Relaxed structures from a DFT study of the aqueous cleavage of the Al-O bond of [Al(OH)3-OSi(OH)3]⁻ (a cluster model of a silicate of Al) by OH⁻; 3 further explicit waters, hydrolysis

They can include metastable forms and fragments. Learned potentials proposed many of the starting structures.

The reactants' complex (1 Al, 13 H, 11 O and 1 Si atoms, charge -2, singlet), relaxed in B3LYP-D4 in a continuum of water:
26
pbc="F F F"
O -0.82 1.29 0.949
Si -1.035 -0.283 1.146
O -2.335 -0.872 0.28
O -1.45 -0.559 2.738
O 0.273 -1.165 0.766
Al 1.478 -1.513 -0.445
O 2.13 0.055 -0.995
O 0.644 -2.377 -1.754
O 2.76 -2.569 0.146
O -1.488 -0.786 -2.382
O 1.813 1.884 1.111
O -2.559 2.993 1.908
O -0.127 1.556 -1.657
H -0.45 1.557 -0.713
H -2.166 -0.9 -0.691
H -1.582 -1.485 2.99
H 1.175 -2.658 -2.511
H -1.891 2.322 1.554
H 3.379 -2.194 0.788
H 2.919 0.04 -1.553
H 2.094 1.285 0.384
H 0.831 1.721 1.134
H -2.535 2.881 2.87
H -1.065 0.095 -2.251
H 0.742 1.099 -1.572
H -0.735 -1.418 -2.243

The products' complex (1 Al, 13 H, 11 O and 1 Si atoms, charge -2, singlet), relaxed in B3LYP-D4 in a continuum of water:
26
pbc="F F F"
O 0.559 2.239 0.104
Si 1.963 1.405 0.365
O 2.597 0.922 -1.094
O 2.98 2.64 0.842
O 1.82 0.214 1.405
Al -2.133 -0.394 -0.578
O -1.59 -1.91 0.153
O -1.141 -0.302 -2.041
O -1.799 0.968 0.518
O -3.866 -0.327 -0.889
O 1.361 -1.337 -2.047
O 1.112 -2.197 0.564
O -0.43 0.263 2.848
H -0.296 1.759 0.256
H 2.194 0.105 -1.482
H 3.906 2.393 0.975
H -2.072 -2.204 0.938
H -1.169 0.526 -2.538
H -2.496 1.629 0.626
H -4.231 -0.969 -1.512
H 1.358 -1.781 -1.164
H 0.441 -0.967 -2.109
H 0.129 -2.122 0.475
H 1.398 -1.292 0.896
H -1.044 0.493 2.116
H 0.451 0.246 2.374
